Relaxed structures from a DFT study of the intrinsic stacking fault on (111) in a random zinc-blende InP0.75As0.25 alloy

They can include metastable forms and reference structures, such as a clean host or a free molecule. Learned potentials proposed many of the starting structures, and made any amorphous part.

The alloy (18 As, 72 In and 54 P atoms), relaxed in r2SCAN:
144
Lattice="12.6358 -7.2953 0 0 14.5906 0 2.106 1.2159 20.6521" pbc="T T T"
In 6.316 1.199 0.422
In 10.508 1.228 0.423
In 4.281 4.836 0.447
In 8.434 4.869 0.432
In 12.623 4.851 0.435
In 2.057 8.559 0.389
In 6.386 8.558 0.397
In 4.204 12.141 0.371
In 8.384 -2.389 0.457
In 12.628 -2.377 0.467
In 2.096 1.135 0.45
In 10.551 8.466 0.46
P 8.448 -2.408 3.026
P 12.619 -2.446 3.023
P 2.088 1.207 3.012
P 6.326 1.216 2.983
P 10.508 1.213 2.987
P 4.236 4.826 3.007
P 8.431 4.858 2.999
P 12.601 4.879 3.008
As 2.074 8.509 3.013
As 6.358 8.501 3.024
P 10.548 8.506 3.021
As 4.208 12.189 3.002
In 4.213 2.398 3.819
In 8.419 2.432 3.819
In 2.113 6.006 3.83
In 12.637 -4.87 3.87
In 6.366 -1.179 3.888
In 10.547 -1.195 3.877
In 12.561 2.461 3.874
In 6.329 6.015 3.901
In 10.506 6.088 3.876
In 4.219 9.733 3.92
In 8.49 9.762 3.896
In 2.045 13.397 3.899
P 12.616 2.448 6.436
P 10.52 6.101 6.448
P 12.607 -4.883 6.45
P 6.326 -1.228 6.454
P 10.535 -1.219 6.451
As 4.204 2.403 6.457
As 8.441 2.43 6.462
As 2.104 6.069 6.462
P 6.34 6.099 6.473
P 8.441 9.735 6.463
P 4.232 9.753 6.48
P 2.086 13.367 6.466
In 12.588 -2.477 7.335
In 8.431 -2.428 7.279
In 2.042 1.192 7.341
In 12.608 4.864 7.27
In 6.335 8.529 7.308
In 10.52 8.51 7.33
In 2.099 8.576 7.261
In 4.214 12.183 7.304
In 6.327 1.157 7.373
In 10.585 1.184 7.354
In 4.27 4.875 7.357
In 8.437 4.911 7.351
P 12.618 -2.472 9.905
As 8.428 -2.42 9.915
P 2.096 1.234 9.91
P 6.318 1.228 9.938
P 10.531 1.204 9.925
P 4.237 4.84 9.917
P 8.414 4.867 9.92
As 12.62 4.868 9.902
As 2.107 8.51 9.894
P 6.337 8.502 9.884
P 10.524 8.505 9.91
P 4.234 12.199 9.877
In 2.105 6.007 10.702
In 6.313 6.084 10.749
In 4.267 9.775 10.709
In 2.144 13.401 10.737
In 12.62 -4.886 10.78
In 6.29 -1.177 10.802
In 10.579 -1.201 10.806
In 4.206 2.423 10.76
In 8.434 2.433 10.757
In 12.598 2.411 10.825
In 10.484 6.103 10.789
In 8.425 9.69 10.776
P 12.614 -4.872 13.347
P 4.221 2.42 13.329
P 8.441 2.431 13.325
As 2.077 6.043 13.331
P 6.347 6.069 13.306
P 8.435 9.731 13.341
As 4.236 9.753 13.336
P 6.34 -1.19 13.366
P 10.521 -1.215 13.368
P 12.593 2.433 13.384
P 10.517 6.077 13.35
As 2.107 13.392 13.366
In 6.33 3.642 14.126
In 4.252 7.259 14.149
In 10.529 -3.647 14.196
In 4.266 0.026 14.244
In 8.434 0.019 14.203
In 12.587 0.02 14.236
In 2.104 3.567 14.216
In 10.506 3.662 14.225
In 8.426 7.3 14.157
In 12.579 7.318 14.228
In 2.055 10.915 14.246
In 6.378 10.988 14.228
P 10.531 -3.64 16.763
P 4.209 -0.005 16.803
P 8.431 -0.005 16.776
P 12.604 0.007 16.793
P 2.078 3.605 16.777
As 6.327 3.617 16.759
P 10.546 3.635 16.795
As 4.178 7.307 16.771
As 8.46 7.306 16.781
P 12.646 7.293 16.795
P 2.08 10.952 16.807
P 6.33 10.993 16.789
In 8.449 -2.419 17.636
In 12.63 -2.429 17.584
In 4.163 4.826 17.626
In 6.32 8.57 17.611
In 4.195 12.159 17.622
In 2.107 1.196 17.656
In 6.322 1.152 17.664
In 10.512 1.212 17.651
In 8.467 4.837 17.682
In 12.626 4.874 17.657
In 2.033 8.539 17.662
In 10.6 8.552 17.666
P 8.435 -2.403 20.201
As 12.621 -2.433 20.218
P 2.103 1.181 20.225
P 6.325 1.199 20.224
P 10.521 1.229 20.219
P 8.465 4.84 20.241
P 12.631 4.866 20.227
P 2.074 8.537 20.225
As 6.332 8.533 20.227
P 10.563 8.507 20.228
P 4.19 12.183 20.189
As 4.216 4.839 20.251

The alloy (18 As, 72 In and 54 P atoms), relaxed in r2SCAN:
144
Lattice="12.6358 -7.2953 0 0 14.5906 0 -2.106 1.2159 20.6522" pbc="T T T"
In 6.309 1.197 0.416
In 10.512 1.228 0.432
In 4.277 4.835 0.446
In 8.433 4.873 0.431
In 2.054 8.558 0.385
In 6.385 8.561 0.395
In -0.015 12.143 0.431
In 4.202 12.141 0.378
In 8.38 -2.389 0.453
In 2.095 1.135 0.45
In -0.009 4.919 0.47
In 10.546 8.467 0.463
P 10.546 -6.081 3.026
As 4.209 -2.404 3.012
P 8.448 -2.412 3.021
P 2.092 1.208 3.011
P 6.318 1.21 2.974
P 10.522 1.212 2.999
P 4.232 4.825 3.006
P -0.013 4.852 3.027
P 8.434 4.865 2.997
As 2.072 8.509 3.008
As 6.36 8.505 3.021
P -0.032 12.17 3.003
In 4.214 2.399 3.826
In 8.413 2.429 3.786
In 2.116 6.013 3.838
In 8.487 -4.826 3.906
In 6.374 -1.181 3.892
In 10.542 -1.205 3.88
In 0.004 2.426 3.869
In 6.322 6.02 3.89
In 10.518 6.088 3.875
In 4.215 9.724 3.92
In -0.061 9.764 3.894
In 2.041 13.399 3.895
P -0.021 2.411 6.448
As 8.427 2.424 6.418
P 10.538 6.102 6.448
P 8.432 -4.856 6.476
P 6.334 -1.234 6.459
P 10.526 -1.241 6.453
As 4.206 2.407 6.468
As 2.11 6.082 6.472
P 6.327 6.107 6.459
P 4.227 9.74 6.48
P 0.006 9.756 6.462
P 2.082 13.373 6.46
In 10.522 -6.074 7.32
In 4.208 -2.415 7.265
In 8.423 -2.438 7.329
In 10.577 1.187 7.278
In -0.036 4.817 7.328
In 8.432 4.908 7.277
In 6.325 8.526 7.324
In 2.113 8.573 7.326
In -0.014 12.174 7.32
In 2.046 1.189 7.351
In 6.332 1.153 7.372
In 4.271 4.88 7.373
P 10.53 -6.061 9.895
P 8.415 -2.462 9.901
As 4.213 -2.415 9.905
P 2.092 1.234 9.923
P 6.31 1.202 9.938
As 10.541 1.198 9.907
P 0.005 4.829 9.896
P 4.209 4.863 9.936
As 8.415 4.874 9.908
P 2.119 8.51 9.896
P 6.314 8.509 9.906
P 0.016 12.193 9.889
In 10.532 -1.297 10.729
In 2.088 6.077 10.722
In 10.57 6.113 10.743
In 0.051 9.774 10.728
In 2.075 -1.171 10.793
In 6.366 -1.205 10.805
In -0.011 2.424 10.77
In 4.211 2.427 10.761
In 8.388 2.409 10.81
In 6.277 6.108 10.794
In 4.214 9.696 10.773
In 8.415 9.708 10.764
P 0.007 2.422 13.336
P 4.224 2.429 13.328
P 2.13 6.066 13.287
P 4.223 9.733 13.338
P 8.404 9.718 13.336
As 10.501 -1.255 13.351
P 2.127 -1.187 13.359
P 6.308 -1.218 13.367
P 8.381 2.432 13.374
P 6.305 6.078 13.353
As 10.531 6.101 13.37
As 0.021 9.753 13.351
In 2.117 3.645 14.128
In 4.207 7.299 14.147
In 10.524 -3.733 14.223
In 6.32 -3.65 14.194
In 0.055 0.026 14.246
In 4.221 0.017 14.204
In 8.371 0.022 14.236
In 10.474 3.622 14.248
In 6.293 3.66 14.219
In 0.044 7.257 14.153
In 8.366 7.322 14.229
In 2.168 10.992 14.226
P 10.504 -3.692 16.782
P 6.323 -3.64 16.762
P 4.224 -0.004 16.777
P 8.393 0.008 16.794
As 2.119 3.619 16.761
P 6.337 3.635 16.791
P 10.506 3.657 16.809
As -0.028 7.307 16.774
As 4.25 7.306 16.774
P 8.438 7.293 16.796
P 2.122 10.994 16.787
P 0 14.585 16.804
In 4.24 -2.419 17.634
In 8.42 -2.429 17.585
In -0.047 4.825 17.627
In 2.114 8.571 17.612
In -0.013 12.158 17.621
In 2.112 1.15 17.661
In 6.304 1.214 17.654
In 10.459 1.243 17.659
In 4.259 4.839 17.681
In 8.414 4.873 17.657
In 10.533 8.49 17.661
In 6.389 8.553 17.662
P 4.219 -2.402 20.199
As 8.407 -2.432 20.22
P 2.107 1.197 20.221
P 6.309 1.232 20.223
P 10.495 1.241 20.223
P 4.251 4.841 20.241
P 8.414 4.865 20.228
As 2.118 8.533 20.228
P 6.347 8.509 20.224
P 10.522 8.476 20.23
P -0.023 12.183 20.188
As -0.001 4.838 20.251

The alloy (18 As, 72 In and 54 P atoms), relaxed in r2SCAN:
144
Lattice="12.6358 -7.2953 0 0 14.5906 0 0 -2.4318 20.6514" pbc="T T T"
In 4.203 -2.45 0.375
In 8.376 -2.391 0.447
In 6.313 1.194 0.425
In 10.511 1.229 0.431
In 4.279 4.833 0.444
In 12.622 4.848 0.436
In 8.436 4.869 0.427
In 2.054 8.557 0.381
In 6.384 8.556 0.403
In 10.547 -6.131 0.462
In 12.629 -2.379 0.471
In 2.097 1.129 0.452
P 10.546 -6.09 3.024
As 4.209 -2.396 3.007
P 8.438 -2.408 3.013
P 12.623 -2.443 3.028
P 2.092 1.201 3.014
P 6.323 1.207 2.986
P 10.517 1.22 2.997
P 4.236 4.827 3.003
P 8.437 4.862 2.992
P 12.603 4.879 3.01
As 2.071 8.515 3.003
As 6.358 8.505 3.031
In 4.213 2.399 3.82
In 8.412 2.436 3.804
In 2.12 6.019 3.828
In 8.494 -4.82 3.896
In 2.043 -1.199 3.909
In 6.368 -1.185 3.91
In 10.534 -1.201 3.858
In 0.002 2.42 3.862
In 12.572 2.47 3.894
In 6.331 6.012 3.891
In 10.512 6.083 3.887
In 4.21 9.737 3.915
P 12.61 -4.893 6.438
P 10.513 -1.233 6.426
As 8.429 2.438 6.442
P 8.444 -4.844 6.463
P 2.084 -1.235 6.478
P 6.328 -1.243 6.482
As 4.206 2.408 6.459
As 2.116 6.091 6.461
P 6.344 6.095 6.46
P 10.527 6.089 6.463
P 0.001 9.757 6.461
P 4.222 9.757 6.474
In 10.516 -6.085 7.319
In 12.588 -2.47 7.267
In 4.207 -2.418 7.33
In 8.433 -2.433 7.34
In 2.046 1.183 7.332
In 10.58 1.18 7.278
In 12.612 4.873 7.335
In 6.33 8.532 7.261
In 2.114 8.583 7.317
In 6.33 1.154 7.369
In 4.275 4.883 7.359
In 8.433 4.91 7.355
P 10.519 -6.111 9.893
As 12.631 -2.45 9.899
P 4.208 -2.404 9.909
P 8.416 -2.435 9.916
P 2.107 1.188 9.899
P 6.307 1.203 9.933
As 10.528 1.212 9.908
P 4.239 4.854 9.92
P 8.421 4.867 9.927
P 12.631 4.884 9.906
As 6.323 8.522 9.902
P 2.126 8.555 9.887
In 12.631 -4.942 10.728
In 4.195 2.421 10.735
In 2.154 6.125 10.703
In 0.04 9.759 10.745
In 8.473 -4.845 10.789
In 2.1 -1.221 10.762
In 6.321 -1.224 10.772
In 10.489 -1.245 10.826
In 8.382 2.451 10.775
In 6.325 6.052 10.795
In 10.522 6.066 10.778
In 4.188 9.78 10.784
P 2.116 -1.227 13.33
P 6.332 -1.222 13.335
P 4.236 2.415 13.296
P 8.411 2.427 13.34
As 2.125 6.104 13.332
P 10.512 6.073 13.346
P 8.416 -4.863 13.356
As 12.606 -4.902 13.35
P 10.485 -1.219 13.385
P 6.331 6.087 13.354
As 0.001 9.747 13.372
P 4.236 9.757 13.352
In 4.223 -0.007 14.131
In 6.317 3.648 14.148
In 6.329 -3.634 14.204
In 10.476 -3.629 14.24
In 0 -0.085 14.223
In 8.399 0.015 14.222
In 12.583 -0.028 14.245
In 2.149 3.612 14.151
In 10.469 3.672 14.226
In 4.267 7.345 14.221
In 8.428 7.3 14.197
In 2.163 10.969 14.242
P 12.61 -7.337 16.783
P 6.328 -3.651 16.777
P 10.497 -3.639 16.797
As 4.223 -0.026 16.763
P 8.442 -0.009 16.793
P 12.612 0.012 16.807
P 10.541 3.649 16.793
As 2.075 3.663 16.773
As 6.355 3.659 16.774
P 4.223 7.35 16.783
P 8.428 7.308 16.764
P 2.106 10.941 16.802
In 10.526 -6.075 17.59
In 2.059 1.181 17.628
In 4.218 4.926 17.609
In 2.09 8.514 17.621
In 6.342 8.524 17.633
In 4.218 -2.495 17.661
In 8.407 -2.431 17.653
In 12.563 -2.402 17.66
In 6.364 1.192 17.684
In 10.521 1.229 17.655
In 8.493 4.908 17.661
In 0.003 12.139 17.657
As 10.513 -6.084 20.224
P 4.217 -2.452 20.221
P 8.416 -2.418 20.221
P 12.6 -2.409 20.223
P 6.359 1.188 20.243
P 10.525 1.216 20.225
P 12.631 4.825 20.227
As 4.225 4.883 20.226
P 8.452 4.858 20.223
P 2.083 8.535 20.188
P 6.323 8.534 20.198
As 2.107 1.186 20.252

The alloy (18 As, 72 In and 54 P atoms), relaxed in r2SCAN:
144
Lattice="12.6358 -7.2953 0 0 14.5906 0 -2.106 1.2159 20.6519" pbc="T T T"
In 8.38 -2.39 0.45
In 6.311 1.197 0.416
In 10.511 1.226 0.431
In 4.284 4.834 0.444
In 8.436 4.872 0.433
In 2.058 8.554 0.378
In 6.385 8.556 0.405
In -0.011 12.145 0.43
In 4.202 12.136 0.379
In 2.097 1.131 0.459
In -0.01 4.92 0.473
In 10.553 8.467 0.456
P 10.554 -6.077 3.017
As 4.204 -2.413 3.013
P 8.438 -2.409 3.017
P 2.089 1.204 3.021
P 6.316 1.212 2.975
P 10.512 1.217 2.998
P 4.239 4.828 3.004
P -0.023 4.859 3.031
P 8.436 4.868 3
As 2.069 8.506 3.001
As 6.356 8.502 3.033
P -0.03 12.178 3.003
In 4.21 2.402 3.818
In 8.407 2.434 3.791
In 2.118 6.008 3.824
In 8.494 -4.825 3.886
In 6.362 -1.182 3.885
In 10.526 -1.198 3.876
In 0.006 2.434 3.868
In 6.329 6.016 3.901
In 10.519 6.097 3.868
In 4.207 9.717 3.922
In -0.064 9.767 3.873
In 2.047 13.392 3.904
P 8.448 -4.857 6.445
P 6.319 -1.231 6.445
P 10.503 -1.231 6.444
P -0.021 2.418 6.441
As 8.42 2.428 6.421
As 2.116 6.078 6.448
P 10.542 6.113 6.433
P 0.006 9.757 6.428
As 4.209 2.41 6.452
P 6.341 6.098 6.468
P 4.216 9.731 6.477
P 2.091 13.362 6.468
In -0.055 7.33 7.247
In 6.335 -3.655 7.257
In 10.536 -3.654 7.315
In 4.213 -0.067 7.335
In 0.004 0.006 7.317
In 8.406 -0.044 7.335
In 10.563 3.691 7.255
In 4.262 7.321 7.345
In 8.442 7.312 7.3
In 2.109 10.939 7.312
In 2.05 3.609 7.353
In 6.318 3.698 7.364
P 10.54 -3.674 9.888
As 6.325 -3.646 9.896
P 0.019 0.017 9.891
P 4.204 -0.002 9.907
P 8.39 0 9.904
P 2.107 3.616 9.918
P 6.303 3.657 9.928
As 10.51 3.668 9.882
As -0.002 7.284 9.876
P 4.24 7.286 9.916
P 8.423 7.304 9.876
P 2.124 10.966 9.885
In 10.47 -1.252 10.724
In 2.154 6.04 10.737
In 10.535 6.146 10.733
In 0.039 9.766 10.739
In 2.107 -1.207 10.768
In 6.299 -1.176 10.797
In 0.002 2.43 10.769
In 4.213 2.419 10.754
In 8.38 2.413 10.782
In 6.347 6.083 10.772
In 4.176 9.708 10.774
In 8.465 9.699 10.778
P 2.131 -1.194 13.346
P 0.011 2.422 13.34
P 4.227 2.425 13.33
P 2.143 6.058 13.304
P 6.323 6.076 13.342
P 4.216 9.737 13.343
P 6.296 -1.209 13.366
As 10.493 -1.25 13.353
P 8.38 2.43 13.357
As 10.524 6.103 13.367
As 0.02 9.749 13.365
P 8.411 9.717 13.353
In 2.123 3.638 14.138
In 4.223 7.297 14.139
In 10.529 -3.73 14.227
In 6.319 -3.644 14.184
In 0.056 0.021 14.232
In 4.213 0.017 14.213
In 8.363 0.026 14.233
In 10.468 3.621 14.242
In 6.298 3.66 14.213
In 0.048 7.249 14.153
In 8.37 7.322 14.246
In 2.164 10.993 14.235
P 10.505 -3.687 16.785
P 6.321 -3.637 16.756
P 4.217 -0.004 16.783
P 8.387 0.011 16.79
As 2.117 3.617 16.77
P 6.338 3.636 16.786
P 10.501 3.659 16.804
As -0.03 7.304 16.775
As 4.256 7.307 16.768
P 8.435 7.294 16.808
P 2.119 10.995 16.794
P 0 14.583 16.793
In 4.239 -2.42 17.637
In 8.417 -2.426 17.581
In -0.046 4.826 17.637
In 2.116 8.567 17.605
In -0.018 12.159 17.619
In 2.106 1.149 17.667
In 6.299 1.216 17.653
In 10.456 1.243 17.655
In 4.261 4.84 17.678
In 8.413 4.872 17.661
In 10.537 8.492 17.656
In 6.387 8.558 17.666
P 4.221 -2.408 20.203
As 8.409 -2.431 20.216
P 2.109 1.193 20.227
P 6.31 1.231 20.22
P 10.496 1.239 20.219
P 4.258 4.839 20.238
P 8.418 4.863 20.231
As 2.124 8.529 20.223
P 6.35 8.509 20.228
P 10.53 8.475 20.224
P -0.022 12.18 20.186
As 0.002 4.836 20.261

The alloy (18 As, 72 In and 54 P atoms), relaxed in r2SCAN:
144
Lattice="12.6358 -7.2953 0 0 14.5906 0 0 -2.4318 20.652" pbc="T T T"
In 4.2 -2.451 0.38
In 8.377 -2.389 0.449
In 6.312 1.199 0.417
In 10.508 1.23 0.428
In 4.283 4.837 0.448
In 8.435 4.872 0.432
In 12.625 4.853 0.429
In 2.055 8.558 0.377
In 6.385 8.558 0.404
In 10.551 -6.122 0.455
In 12.625 -2.374 0.476
In 2.095 1.132 0.458
P 10.554 -6.081 3.016
As 4.207 -2.412 3.013
P 8.438 -2.414 3.016
P 12.615 -2.44 3.033
P 2.089 1.2 3.022
P 6.321 1.209 2.976
P 10.513 1.216 2.995
P 4.241 4.826 3.008
P 8.437 4.862 3
P 12.608 4.88 3.002
As 2.069 8.505 2.999
As 6.359 8.499 3.032
In 4.213 2.398 3.816
In 8.41 2.431 3.799
In 2.118 6.01 3.823
In 8.496 -4.83 3.89
In 2.048 -1.202 3.906
In 6.365 -1.184 3.888
In 10.526 -1.199 3.867
In 0.004 2.429 3.871
In 12.572 2.47 3.873
In 6.333 6.014 3.902
In 10.518 6.092 3.865
In 4.208 9.717 3.916
P 12.606 -4.88 6.446
P 6.323 -1.23 6.449
P 10.501 -1.228 6.432
As 4.214 2.408 6.448
As 8.423 2.428 6.431
As 2.112 6.087 6.446
P 10.537 6.111 6.429
P 0.003 9.758 6.43
P 8.45 -4.858 6.45
P 2.089 -1.232 6.471
P 6.347 6.1 6.469
P 4.216 9.736 6.469
In 12.571 0.037 7.246
In 12.633 -7.298 7.316
In 6.335 -3.656 7.254
In 10.53 -3.641 7.318
In 4.213 -0.071 7.334
In 8.414 -0.047 7.341
In 2.052 3.61 7.328
In 10.565 3.696 7.266
In 4.266 7.326 7.332
In 8.448 7.311 7.315
In 2.109 10.934 7.314
In 6.32 3.701 7.367
As 6.323 -3.652 9.893
P 10.531 -3.648 9.893
P 0.007 0.002 9.888
P 4.204 -0.01 9.906
P 8.407 -0.007 9.912
As 12.619 -0.013 9.877
P 2.108 3.62 9.887
P 6.308 3.662 9.932
As 10.52 3.677 9.895
P 4.241 7.293 9.9
P 8.433 7.304 9.895
P 2.123 10.952 9.889
In 12.634 -4.865 10.708
In 4.206 2.421 10.728
In 2.153 6.046 10.696
In 8.467 -4.885 10.782
In 2.101 -1.219 10.758
In 6.309 -1.181 10.784
In 10.478 -1.243 10.797
In 8.39 2.41 10.771
In 6.339 6.096 10.772
In 10.534 6.143 10.788
In 4.178 9.704 10.784
In 0.04 9.755 10.756
As 12.608 -4.891 13.34
P 2.115 -1.227 13.333
P 4.238 2.414 13.298
P 8.416 2.42 13.342
As 2.127 6.091 13.333
P 6.337 6.096 13.342
P 8.414 -4.867 13.356
P 6.33 -1.213 13.351
P 10.481 -1.218 13.368
P 10.511 6.087 13.36
As 0 9.742 13.385
P 4.232 9.745 13.356
In 4.219 -0.004 14.142
In 6.322 3.652 14.132
In 6.326 -3.636 14.196
In 10.474 -3.627 14.23
In 0.003 -0.074 14.222
In 8.402 0.013 14.231
In 12.582 -0.039 14.241
In 2.152 3.606 14.163
In 10.47 3.676 14.222
In 4.268 7.335 14.224
In 8.426 7.304 14.212
In 2.163 10.966 14.241
P 12.613 -7.332 16.781
P 6.325 -3.655 16.772
P 10.495 -3.639 16.788
As 4.22 -0.029 16.772
P 8.445 -0.013 16.798
P 12.61 0.006 16.804
P 10.541 3.648 16.792
As 2.076 3.656 16.783
As 6.359 3.659 16.762
P 4.223 7.342 16.785
P 8.426 7.306 16.775
P 2.107 10.937 16.8
In 10.527 -6.073 17.586
In 2.058 1.178 17.642
In 4.222 4.92 17.609
In 2.09 8.51 17.617
In 6.339 8.524 17.637
In 4.217 -2.498 17.665
In 8.405 -2.436 17.652
In 12.561 -2.406 17.66
In 6.365 1.195 17.679
In 10.523 1.228 17.656
In 8.493 4.904 17.665
In 0.004 12.141 17.651
As 10.514 -6.076 20.219
P 4.215 -2.451 20.226
P 8.415 -2.416 20.219
P 12.599 -2.406 20.222
P 6.36 1.195 20.239
P 10.524 1.221 20.227
P 12.633 4.831 20.221
As 4.228 4.885 20.226
P 8.454 4.861 20.227
P 2.083 8.536 20.184
P 6.322 8.538 20.202
As 2.107 1.192 20.266

The alloy (18 As, 72 In and 54 P atoms), relaxed in r2SCAN:
144
Lattice="12.6358 -7.2953 0 0 14.5906 0 2.106 1.2159 20.6516" pbc="T T T"
In 8.378 -2.391 0.445
In 6.311 1.197 0.413
In 10.506 1.226 0.43
In 4.281 4.836 0.446
In 8.433 4.869 0.435
In 12.623 4.851 0.428
In 2.053 8.554 0.378
In 6.384 8.556 0.409
In 4.201 12.139 0.382
In 12.623 -2.376 0.474
In 2.094 1.131 0.46
In 10.551 8.467 0.456
P 8.442 -2.412 3.014
P 12.615 -2.437 3.031
P 2.09 1.204 3.022
P 6.322 1.215 2.973
P 10.513 1.215 2.996
P 4.241 4.832 3.006
P 8.439 4.863 3.002
P 12.61 4.883 3.001
As 2.072 8.507 3.001
As 6.362 8.502 3.037
P 10.556 8.51 3.017
As 4.208 12.183 3.015
In 4.214 2.403 3.812
In 8.412 2.433 3.802
In 2.116 6.01 3.826
In 12.641 -4.862 3.867
In 6.369 -1.179 3.882
In 10.528 -1.199 3.874
In 12.57 2.471 3.866
In 6.335 6.014 3.902
In 10.521 6.093 3.868
In 4.209 9.721 3.918
In 8.501 9.765 3.892
In 2.048 13.393 3.909
P 12.605 -4.876 6.44
P 6.326 -1.226 6.44
P 10.504 -1.231 6.442
As 4.21 2.411 6.444
As 8.426 2.425 6.435
P 12.633 2.458 6.42
P 10.539 6.108 6.433
As 2.103 6.078 6.451
P 6.348 6.094 6.469
P 4.213 9.734 6.471
P 8.456 9.733 6.452
P 2.085 13.362 6.473
In 6.338 10.939 7.242
In 10.537 -3.643 7.331
In 4.217 -0.067 7.324
In 8.415 -0.049 7.346
In 12.57 0.041 7.258
In 2.047 3.601 7.34
In 10.569 3.692 7.272
In 4.262 7.317 7.321
In 8.448 7.311 7.312
In 12.629 7.304 7.318
In 2.095 10.932 7.303
In 6.318 3.693 7.368
P 10.547 -3.652 9.909
P 4.209 -0.003 9.895
P 8.406 -0.01 9.917
As 12.619 -0.001 9.893
P 2.101 3.605 9.902
P 6.302 3.648 9.932
As 10.528 3.67 9.904
P 4.235 7.277 9.885
P 8.436 7.303 9.891
P 12.641 7.319 9.891
P 2.099 10.951 9.874
As 6.328 10.95 9.878
In 2.146 6.032 10.694
In 6.34 6.085 10.749
In 4.172 9.704 10.711
In 2.103 13.377 10.714
In 12.638 -4.863 10.781
In 6.302 -1.174 10.792
In 10.479 -1.243 10.801
In 4.201 2.415 10.751
In 8.391 2.408 10.772
In 12.675 2.463 10.812
In 10.544 6.142 10.777
In 8.467 9.711 10.768
P 4.224 2.419 13.327
P 8.436 2.424 13.343
As 2.088 6.046 13.33
P 6.353 6.068 13.314
P 10.529 6.087 13.345
As 4.217 9.741 13.345
P 8.444 9.737 13.339
P 12.616 -4.868 13.354
P 6.341 -1.187 13.362
P 10.503 -1.221 13.37
P 12.607 2.441 13.377
As 2.097 13.385 13.355
In 6.33 3.641 14.135
In 8.434 7.305 14.149
In 10.531 -3.646 14.21
In 4.259 0.021 14.229
In 8.427 0.016 14.225
In 12.585 0.02 14.207
In 2.109 3.569 14.213
In 10.511 3.667 14.207
In 4.258 7.254 14.169
In 12.584 7.323 14.238
In 6.373 10.985 14.206
In 2.054 10.918 14.268
P 10.534 -3.638 16.774
P 4.209 -0.006 16.792
P 8.43 -0.005 16.791
P 12.603 0.009 16.771
P 2.083 3.609 16.775
As 6.327 3.619 16.768
P 10.551 3.638 16.782
As 4.183 7.306 16.787
As 8.467 7.308 16.775
P 12.651 7.296 16.803
P 2.083 10.955 16.823
P 6.33 10.992 16.773
In 8.444 -2.424 17.637
In 12.634 -2.423 17.58
In 10.517 1.216 17.646
In 4.164 4.824 17.638
In 6.328 8.573 17.61
In 4.202 12.161 17.621
In 2.113 1.2 17.654
In 6.316 1.151 17.665
In 8.473 4.838 17.678
In 12.623 4.875 17.661
In 2.028 8.536 17.657
In 10.601 8.553 17.67
P 8.426 -2.41 20.203
As 12.619 -2.432 20.214
P 2.103 1.181 20.223
P 6.317 1.194 20.226
P 10.52 1.229 20.214
P 8.465 4.84 20.238
P 12.627 4.864 20.231
P 2.066 8.534 20.221
As 6.333 8.532 20.226
P 10.559 8.506 20.231
P 4.19 12.181 20.187
As 4.21 4.836 20.263
